Relaxed structures: Fd-3m Si(110) on P21/c Ca3WO6(001)

3 cells of Si(110) on 2 of Ca3WO6(001), with [001] along [100]; the film is strained by +1.6% and +0.9% in the plane and −0.6% along its normal. The learned potential PET-MAD placed the film on the substrate, for up to three pairs of terminations. DFT then relaxed up to 6 Å on each side of the interface, with the rest of the substrate held and the rest of the film rigid, and the same atoms of each slab alone.

The interface (Ca30H6O60Si72W10), relaxed in r2SCAN+rVV10:
178
Lattice="5.5181 0 0 0 11.6228 0 0 0 57.6" pbc="T T F"
O 0.948 4.418 7.294
O 0.948 10.23 7.294
O 1.636 1.131 7.824
O 1.636 6.942 7.824
Ca 2.792 3.073 7.863
Ca 2.792 8.884 7.863
W 0.288 5.799 8.262
W 0.288 11.61 8.262
O 4.601 1.487 8.457
O 4.601 7.299 8.457
O 4.194 4.713 8.569
O 4.194 10.525 8.569
Ca 3.065 0.414 9.923
O 0.895 5.412 9.933
Ca 3.065 6.225 9.923
O 0.895 11.223 9.933
Ca 5.452 3.156 9.983
Ca 5.452 8.967 9.983
O 2.243 2.666 10.168
O 2.243 8.477 10.168
O 4.402 1.844 11.543
O 3.798 4.499 11.462
O 4.402 7.655 11.543
O 3.798 10.31 11.462
W 2.839 2.919 11.978
W 2.839 8.73 11.978
Ca 0.091 5.791 12.052
Ca 0.091 11.603 12.052
O 1.284 3.922 12.399
O 1.284 9.733 12.399
O 1.936 1.302 12.561
O 1.936 7.113 12.561
O 3.485 3.217 13.79
O 3.485 9.028 13.79
Ca 0.178 2.558 13.938
Ca 0.178 8.369 13.938
Ca 2.752 5.464 14.035
Ca 2.752 11.275 14.035
O 4.964 0.311 14.184
O 4.964 6.122 14.184
O 0.994 4.208 15.412
O 0.994 10.019 15.412
O 1.647 1.016 15.574
O 1.647 6.827 15.574
W 0.073 0 15.978
Ca 2.833 2.906 15.978
W 0.073 5.811 15.978
Ca 2.833 8.717 15.978
O 4.019 4.796 16.383
O 4.019 10.607 16.383
O 4.671 1.604 16.545
O 4.671 7.415 16.545
O 0.702 5.5 17.773
O 0.702 11.312 17.773
Ca 2.913 0.348 17.922
Ca 2.913 6.159 17.922
Ca 5.487 3.253 18.018
Ca 5.487 9.065 18.018
O 2.18 2.595 18.167
O 2.18 8.406 18.167
O 3.729 4.51 19.395
O 3.729 10.321 19.395
O 4.381 1.89 19.558
O 4.381 7.701 19.558
Ca 0.049 0 19.962
W 2.808 2.906 19.962
Ca 0.049 5.811 19.962
W 2.808 8.717 19.962
O 1.235 3.922 20.366
O 1.235 9.733 20.366
O 1.887 1.302 20.528
O 1.887 7.113 20.528
O 3.431 3.189 21.762
O 3.427 9.046 21.772
Ca 0.124 2.552 21.882
Ca 0.135 8.378 21.888
Ca 2.713 5.464 21.955
Ca 2.707 11.299 22.018
O 4.901 6.155 22.09
O 4.961 0.289 22.192
O 0.996 4.234 23.247
O 0.927 9.969 23.424
O 1.592 6.877 23.531
O 1.619 1.034 23.627
W 0.024 5.791 23.889
Ca 2.829 8.73 23.943
Ca 2.752 2.934 23.952
W 0.029 11.62 24.031
O 3.988 4.73 24.224
O 3.951 10.625 24.425
O 4.57 7.38 24.494
O 4.614 1.604 24.598
O 0.622 5.43 25.589
Ca 2.744 6.031 25.571
O 0.753 11.219 25.702
Ca 2.828 0.451 25.793
Ca 0.14 8.968 25.815
Ca 5.392 3.359 26.064
O 2.132 3.062 26.407
O 1.994 7.944 26.54
Si 2.629 3.453 27.994
Si 3.859 5.519 28.114
Si 2.591 7.63 28.083
Si 4.118 1.647 28.233
Si 4.022 9.475 28.196
Si 2.933 11.381 28.826
Si 1.174 3.615 29.893
Si 1.15 7.443 29.947
Si 5.268 5.52 29.973
Si 5.347 9.386 30.127
Si 5.357 1.695 30.186
Si 1.094 11.352 30.168
Si 2.529 3.632 31.89
Si 3.95 5.531 31.934
Si 2.533 7.442 31.905
Si 3.9 1.699 31.999
Si 3.916 9.374 31.976
Si 2.614 11.342 32.002
Si 5.316 1.659 33.863
Si 1.167 3.597 33.862
Si 5.316 5.533 33.863
Si 1.167 7.471 33.862
Si 5.316 9.407 33.863
Si 1.167 11.345 33.862
Si 3.926 1.659 35.771
Si 2.557 3.596 35.772
Si 3.926 5.534 35.771
Si 2.557 7.47 35.772
Si 3.926 9.408 35.771
Si 2.557 11.345 35.772
Si 5.316 1.659 37.681
Si 1.167 3.597 37.68
Si 5.316 5.533 37.681
Si 1.167 7.471 37.68
Si 5.316 9.407 37.681
Si 1.167 11.345 37.68
Si 3.926 1.659 39.589
Si 2.557 3.596 39.59
Si 3.926 5.534 39.589
Si 2.557 7.47 39.59
Si 3.926 9.408 39.589
Si 2.557 11.345 39.59
Si 5.316 1.659 41.499
Si 1.167 3.597 41.498
Si 5.316 5.533 41.499
Si 1.167 7.471 41.498
Si 5.316 9.407 41.499
Si 1.167 11.345 41.498
Si 3.926 1.659 43.407
Si 2.557 3.596 43.408
Si 3.926 5.534 43.407
Si 2.557 7.47 43.408
Si 3.926 9.408 43.407
Si 2.557 11.345 43.408
Si 5.317 1.664 45.309
Si 1.164 3.601 45.308
Si 5.317 5.538 45.309
Si 1.164 7.475 45.308
Si 5.317 9.412 45.309
Si 1.164 11.35 45.308
Si 3.92 1.667 47.208
Si 2.562 3.604 47.207
Si 3.92 5.541 47.208
Si 2.562 7.478 47.207
Si 3.92 9.416 47.208
Si 2.562 11.352 47.207
Si 5.333 1.671 49.084
Si 1.147 3.609 49.083
Si 5.333 5.545 49.084
Si 1.147 7.484 49.083
Si 5.333 9.419 49.084
Si 1.147 11.358 49.083
H 4.497 1.671 50.324
H 1.984 3.611 50.322
H 4.497 5.546 50.324
H 1.984 7.485 50.322
H 4.497 9.42 50.324
H 1.984 11.359 50.322

The strained slab of Fd-3m Si(110) alone (H6Si72), relaxed in r2SCAN+rVV10:
78
Lattice="5.5181 0 0 0 11.6228 0 0 0 35.84" pbc="T T F"
Si 2.547 3.616 6.768
Si 2.548 7.491 6.769
Si 2.547 11.365 6.767
Si 3.663 1.679 7.433
Si 3.663 5.553 7.434
Si 3.663 9.429 7.433
Si 5.487 1.678 8.826
Si 1.297 3.615 8.779
Si 5.486 5.552 8.827
Si 1.297 7.489 8.78
Si 5.487 9.427 8.826
Si 1.297 11.364 8.779
Si 4.015 1.677 10.716
Si 2.648 3.614 10.71
Si 4.014 5.552 10.716
Si 2.648 7.49 10.71
Si 4.015 9.427 10.716
Si 2.647 11.364 10.71
Si 5.416 1.677 12.626
Si 1.267 3.614 12.626
Si 5.416 5.551 12.626
Si 1.267 7.489 12.626
Si 5.416 9.425 12.626
Si 1.267 11.363 12.626
Si 4.026 1.677 14.535
Si 2.657 3.614 14.536
Si 4.026 5.551 14.535
Si 2.657 7.488 14.536
Si 4.026 9.426 14.535
Si 2.657 11.363 14.536
Si 5.416 1.677 16.445
Si 1.267 3.614 16.444
Si 5.416 5.551 16.445
Si 1.267 7.489 16.444
Si 5.416 9.425 16.445
Si 1.267 11.363 16.444
Si 4.026 1.677 18.353
Si 2.657 3.614 18.354
Si 4.026 5.551 18.353
Si 2.657 7.488 18.354
Si 4.026 9.426 18.353
Si 2.657 11.363 18.354
Si 5.416 1.677 20.262
Si 1.267 3.614 20.262
Si 5.416 5.551 20.262
Si 1.267 7.489 20.262
Si 5.416 9.425 20.262
Si 1.267 11.363 20.262
Si 4.026 1.677 22.171
Si 2.657 3.614 22.172
Si 4.026 5.551 22.171
Si 2.657 7.488 22.172
Si 4.026 9.426 22.171
Si 2.657 11.363 22.172
Si 5.417 1.682 24.073
Si 1.264 3.619 24.072
Si 5.417 5.556 24.073
Si 1.264 7.493 24.072
Si 5.417 9.43 24.073
Si 1.264 11.367 24.072
Si 4.02 1.685 25.971
Si 2.662 3.622 25.971
Si 4.02 5.559 25.971
Si 2.662 7.496 25.971
Si 4.02 9.434 25.971
Si 2.662 11.37 25.971
Si 5.433 1.689 27.848
Si 1.247 3.627 27.847
Si 5.433 5.563 27.848
Si 1.247 7.502 27.847
Si 5.433 9.437 27.848
Si 1.247 11.376 27.847
H 4.597 1.689 29.088
H 2.084 3.629 29.085
H 4.597 5.564 29.088
H 2.084 7.503 29.085
H 4.597 9.438 29.088
H 2.084 11.377 29.085

The interface (Ca30H6O60Si72W10), relaxed in r2SCAN+rVV10:
178
Lattice="5.5181 0 0 0 11.6228 0 0 0 56" pbc="T T F"
O 0.672 5.48 6.729
O 0.672 11.291 6.729
Ca 2.68 0.311 7.069
O 2.389 2.595 7.05
Ca 0.253 3.37 7.094
Ca 2.68 6.123 7.069
O 2.389 8.407 7.05
Ca 0.253 9.181 7.094
O 3.769 4.553 8.345
O 3.769 10.365 8.345
O 4.558 1.985 8.527
O 4.558 7.796 8.527
Ca 0.073 0.022 8.856
W 2.929 2.909 8.851
Ca 0.073 5.834 8.856
W 2.929 8.72 8.851
O 1.299 3.881 9.233
O 1.299 9.692 9.233
O 2.031 1.234 9.333
O 2.031 7.046 9.333
O 3.476 3.202 10.679
O 3.476 9.013 10.679
Ca 0.183 2.562 10.805
Ca 0.183 8.374 10.805
Ca 2.757 5.456 10.903
Ca 2.757 11.267 10.903
O 4.964 0.319 11.063
O 4.964 6.131 11.063
O 0.994 4.208 12.281
O 0.994 10.019 12.281
O 1.647 1.016 12.443
O 1.647 6.827 12.443
W 0.073 0 12.847
Ca 2.833 2.906 12.847
W 0.073 5.811 12.847
Ca 2.833 8.717 12.847
O 4.019 4.796 13.251
O 4.019 10.607 13.251
O 4.671 1.604 13.413
O 4.671 7.415 13.413
O 0.702 5.5 14.642
O 0.702 11.312 14.642
Ca 2.913 0.348 14.791
Ca 2.913 6.159 14.791
Ca 5.487 3.253 14.887
Ca 5.487 9.065 14.887
O 2.18 2.595 15.036
O 2.18 8.406 15.036
O 3.729 4.51 16.264
O 3.729 10.321 16.264
O 4.381 1.89 16.426
O 4.381 7.701 16.426
Ca 0.049 0 16.831
W 2.808 2.906 16.831
Ca 0.049 5.811 16.831
W 2.808 8.717 16.831
O 1.235 3.922 17.235
O 1.235 9.733 17.235
O 1.887 1.302 17.397
O 1.887 7.113 17.397
O 3.436 3.217 18.625
O 3.436 9.028 18.625
Ca 0.129 2.558 18.774
Ca 0.129 8.369 18.774
Ca 2.703 5.464 18.871
Ca 2.703 11.275 18.871
O 4.915 0.311 19.019
O 4.915 6.122 19.019
O 0.945 4.208 20.248
O 0.945 10.019 20.248
O 1.596 1.038 20.428
O 1.601 6.828 20.37
W 5.516 0.01 20.814
Ca 2.769 2.923 20.791
W 0.059 5.836 20.828
Ca 2.79 8.703 20.778
O 3.935 10.618 21.159
O 4.574 1.644 21.264
O 4.005 4.768 21.267
O 4.625 7.407 21.361
O 0.703 5.519 22.63
O 0.566 11.415 22.592
Ca 2.791 0.382 22.686
Ca 5.431 3.246 22.698
Ca 3.005 6.122 22.814
Ca 5.474 9.113 22.809
O 2.031 8.212 22.916
O 1.97 2.566 23.24
O 3.799 10.325 23.916
O 4.265 1.727 24.039
O 4.192 7.671 24.226
O 4.006 4.322 24.295
W 2.767 8.941 24.508
O 1.254 9.922 24.722
W 3.013 2.879 24.786
Ca 5.408 0.056 25.037
Ca 0.184 6.039 24.983
O 1.889 1.094 25.524
O 1.642 4.145 25.628
O 1.809 7.562 25.672
Si 2.401 0.475 27.041
Si 3.505 9.934 27.04
Si 2.336 4.283 27.211
Si 3.856 6.064 27.221
Si 3.735 2.339 27.255
Si 2.367 7.85 27.26
Si 0.876 0.27 28.87
Si 5.001 9.955 28.881
Si 0.825 7.998 29.002
Si 5.144 2.26 29.082
Si 0.924 4.187 29.082
Si 5.039 6.059 29.177
Si 2.269 0.262 30.844
Si 3.659 2.195 30.915
Si 2.333 4.146 30.949
Si 2.273 8.063 30.89
Si 3.682 9.977 30.865
Si 3.62 6.109 30.994
Si 0.903 0.282 32.819
Si 5.052 2.218 32.82
Si 0.903 4.156 32.819
Si 5.052 6.093 32.82
Si 0.903 8.03 32.819
Si 5.052 9.967 32.82
Si 2.293 0.281 34.729
Si 3.662 2.219 34.728
Si 2.293 4.155 34.729
Si 3.662 6.093 34.728
Si 2.293 8.03 34.729
Si 3.662 9.967 34.728
Si 0.903 0.282 36.638
Si 5.052 2.218 36.638
Si 0.903 4.156 36.638
Si 5.052 6.093 36.638
Si 0.903 8.03 36.638
Si 5.052 9.967 36.638
Si 2.293 0.281 38.547
Si 3.662 2.219 38.547
Si 2.293 4.155 38.547
Si 3.662 6.093 38.547
Si 2.293 8.03 38.547
Si 3.662 9.967 38.547
Si 0.903 0.282 40.456
Si 5.052 2.218 40.456
Si 0.903 4.156 40.456
Si 5.052 6.093 40.456
Si 0.903 8.03 40.456
Si 5.052 9.967 40.456
Si 2.293 0.281 42.365
Si 3.662 2.219 42.365
Si 2.293 4.155 42.365
Si 3.662 6.093 42.365
Si 2.293 8.03 42.365
Si 3.662 9.967 42.365
Si 0.9 0.286 44.266
Si 5.054 2.223 44.266
Si 0.9 4.16 44.266
Si 5.054 6.097 44.266
Si 0.9 8.034 44.266
Si 5.054 9.972 44.266
Si 2.298 0.289 46.165
Si 3.656 2.227 46.165
Si 2.298 4.163 46.165
Si 3.656 6.101 46.165
Si 2.298 8.037 46.165
Si 3.656 9.975 46.165
Si 0.883 0.294 48.041
Si 5.069 2.23 48.041
Si 0.883 4.169 48.041
Si 5.069 6.104 48.041
Si 0.883 8.043 48.041
Si 5.069 9.979 48.041
H 1.721 0.296 49.279
H 4.234 2.231 49.281
H 1.721 4.17 49.279
H 4.234 6.105 49.281
H 1.721 8.044 49.279
H 4.234 9.979 49.281
